Relaxed surfaces of LaB3O6 (C2/c)

Miller indices refer to the conventional cell with roughly a = 9.9 Å, b = 8.2 Å, c = 6.5 Å, beta = 127.1°. A slab's termination, or an adsorbate's site, needn't be the most stable one. Unless it was free, the lattice is the bulk crystal's, which may come from another functional.

A (10-1) slab (24 B, 8 La and 48 O atoms), relaxed in r2SCAN:
80
Lattice="7.9481 0 0 0 8.1776 0 0 0 27.2094" pbc="T T F"
O 3.349 1.54 7.932
O 7.323 2.549 7.932
B 2.436 0.536 8.037
O 1.055 0.811 7.981
O 5.029 3.278 7.981
B 6.41 3.553 8.037
O 6.69 4.888 8.161
O 2.716 7.379 8.161
B 0.266 1.799 8.746
B 4.24 2.289 8.746
La 4.322 5.675 8.781
La 0.348 6.592 8.781
O 1.935 4.761 8.911
O 5.909 7.506 8.911
B 6.094 0.571 9.392
B 2.12 3.518 9.392
O 5.11 1.506 9.646
O 1.136 2.582 9.646
O 7.421 0.924 9.725
O 3.447 3.164 9.725
O 5.325 5.051 11.014
O 1.351 7.215 11.014
O 7.642 5.6 11.067
O 3.668 6.667 11.067
B 6.652 4.663 11.317
B 2.678 7.604 11.317
O 2.865 0.658 11.768
O 6.839 3.431 11.768
La 0.506 1.641 11.976
La 4.48 2.448 11.976
B 4.532 5.904 11.958
B 0.558 6.362 11.958
O 6.109 0.703 12.351
O 2.135 3.386 12.351
B 2.39 4.652 12.661
B 6.364 7.614 12.661
O 3.75 5.007 12.833
O 1.441 5.644 12.846
O 5.416 6.622 12.846
O 7.724 7.26 12.833
O 1.498 0.918 14.376
O 3.806 1.556 14.364
O 7.78 2.533 14.364
O 5.472 3.171 14.376
B 2.858 0.564 14.549
B 6.832 3.525 14.549
O 7.087 4.792 14.858
O 3.113 7.475 14.858
La 4.741 5.73 15.233
La 0.767 6.537 15.233
B 0.715 1.815 15.251
B 4.689 2.273 15.251
O 2.383 4.747 15.441
O 6.357 7.52 15.441
B 6.543 0.574 15.893
B 2.569 3.515 15.893
O 5.553 1.511 16.143
O 1.579 2.578 16.143
O 7.871 0.962 16.195
O 3.897 3.127 16.195
O 5.775 5.013 17.484
O 1.801 7.253 17.484
O 0.137 5.595 17.563
O 4.111 6.671 17.563
B 7.101 4.66 17.818
B 3.127 7.607 17.818
O 3.312 0.672 18.299
O 7.286 3.417 18.299
La 0.925 1.586 18.428
La 4.899 2.503 18.428
B 4.982 5.888 18.463
B 1.008 6.378 18.463
O 6.505 0.799 19.049
O 2.531 3.29 19.049
B 2.812 4.625 19.172
O 4.193 4.9 19.229
O 0.219 7.366 19.229
B 6.786 7.642 19.172
O 1.899 5.628 19.277
O 5.873 6.638 19.277

A (010) slab (18 B, 6 La and 36 O atoms), relaxed in r2SCAN:
60
Lattice="6.5148 0 0 -0.5179 7.9312 0 0 0 26.768" pbc="T T F"
O 1.922 1.724 8.003
O 0.817 6.207 8.003
B 3.254 1.864 8.224
O 3.756 3.144 8.151
O 5.498 4.787 8.151
B 6 6.067 8.224
O 3.922 0.745 8.682
O 5.332 7.186 8.682
La 1.37 3.966 8.904
B 4.627 3.966 8.99
B 4.886 0 9.466
La 1.629 0 9.701
O 5.568 3.16 9.786
O 3.687 4.771 9.786
O 5.718 0.855 10.362
O 3.537 7.076 10.362
B 5.413 2.182 10.746
O 1.722 2.375 10.689
O 1.017 5.556 10.689
B 3.842 5.749 10.746
B 2.151 2.167 11.929
B 0.588 5.764 11.929
O 5.024 2.369 12.01
O 4.231 5.562 12.01
O 2.494 0.837 12.267
O 0.245 7.094 12.267
O 2.31 3.139 12.898
O 0.429 4.793 12.898
La 4.886 0 12.969
B 1.629 0 13.139
B 1.37 3.966 13.629
La 4.627 3.966 13.799
O 0.688 0.827 13.87
O 2.051 7.104 13.87
O 0.504 3.128 14.501
O 2.235 4.803 14.501
O 4.489 1.596 14.758
B 0.847 1.798 14.839
B 1.892 6.133 14.839
O 4.765 6.335 14.758
B 4.101 1.784 16.022
B 5.154 6.147 16.022
O 1.276 1.59 16.079
O 1.463 6.341 16.079
O 3.796 3.11 16.406
O 5.459 4.821 16.406
O 3.946 0.805 16.982
O 5.309 7.126 16.982
La 1.37 3.966 17.067
B 4.627 3.966 17.302
B 4.886 0 17.778
La 1.629 0 17.864
O 5.591 3.221 18.086
O 3.663 4.71 18.086
B 6.259 2.102 18.544
B 2.995 5.829 18.544
O 5.757 0.822 18.617
O 3.497 7.11 18.617
O 1.076 2.242 18.765
O 1.663 5.689 18.765
